Relaxed surfaces of Y6As5 (C2/m)

Miller indices refer to the conventional cell with roughly a = 7.0 Å, b = 12.1 Å, c = 7.0 Å, beta = 109.4°. A slab's termination, or an adsorbate's site, needn't be the most stable one. Unless it was free, the lattice is the bulk crystal's, which may come from another functional.

A (131) slab (20 As and 24 Y atoms), relaxed in PBEsol:
44
Lattice="9.0245 0 0 3.6226 10.8295 0 0 0 23.9252" pbc="T T F"
As 3.615 10.801 7.547
As 3.625 1.795 7.614
As 7.204 3.626 7.552
As 1.848 5.426 7.564
As 8.987 9.025 7.562
Y 6.329 0.906 7.848
Y 9.912 2.698 7.794
Y 4.498 4.419 7.806
Y 8.219 6.275 7.81
Y 11.635 8.167 7.808
Y 6.344 10.012 7.809
Y 3.576 1.82 10.536
Y 7.239 3.642 10.507
Y 1.821 5.415 10.497
Y 9.009 8.983 10.52
Y 3.634 10.821 10.498
As 9.916 2.705 10.568
As 4.518 4.499 10.559
As 8.135 6.311 10.577
Y 5.408 7.21 10.558
As 11.726 8.132 10.564
As 6.326 9.931 10.559
As 9.011 0.006 13.349
Y 6.3 0.903 13.428
As 3.602 1.818 13.367
Y 9.906 2.676 13.418
As 7.23 3.612 13.357
Y 4.545 4.497 13.389
Y 8.109 6.326 13.428
As 5.418 7.215 13.367
Y 2.735 8.163 13.405
As 9.042 9.015 13.362
Y 6.336 9.937 13.367
Y 8.926 0.042 16.115
Y 3.623 1.898 16.119
Y 7.233 3.619 16.131
Y 10.816 5.411 16.077
Y 5.399 7.135 16.117
Y 9.133 8.98 16.117
As 4.496 4.522 16.311
As 6.273 0.891 16.362
As 0.917 2.692 16.373
As 8.129 6.346 16.378
As 2.756 8.121 16.363

A (10-1) slab (20 As and 24 Y atoms), relaxed in PBEsol:
44
Lattice="8.0804 0 0 0 12.086 0 0 0 23.9612" pbc="T T F"
As 6.064 6.043 7.535
As 6.047 1.987 7.624
As 2.028 2.051 7.566
As 2.028 10.035 7.566
As 6.047 10.099 7.624
Y 0.018 0 7.82
Y 4.102 3.959 7.821
Y 8.012 3.96 7.822
Y 4.102 8.127 7.821
Y 8.012 8.126 7.822
Y 4.015 0 7.867
Y 2.002 2.039 10.518
Y 6.06 6.043 10.482
Y 2.002 10.047 10.518
As 0.009 0 10.578
Y 6.075 2.027 10.556
As 4.045 4.021 10.573
As 8.072 4.027 10.59
Y 2.019 6.043 10.581
As 4.045 8.065 10.573
As 8.072 8.059 10.59
Y 6.075 10.059 10.556
Y 8.078 0 13.38
As 2.025 2.016 13.372
As 6.052 2.022 13.388
Y 0.015 4.004 13.443
Y 4.021 4.016 13.406
As 2.007 6.043 13.383
Y 0.015 8.082 13.443
Y 4.021 8.07 13.406
As 2.025 10.07 13.372
As 6.052 10.064 13.388
Y 4.037 0 13.479
Y 2.084 2.083 16.14
Y 5.995 2.084 16.14
Y 1.999 6.043 16.141
Y 6.082 6.043 16.094
Y 2.084 10.003 16.14
Y 5.995 10.002 16.14
As 4.049 4.056 16.337
As 4.049 8.03 16.337
As 4.032 0 16.426
As 8.068 3.992 16.395
As 8.068 8.094 16.395
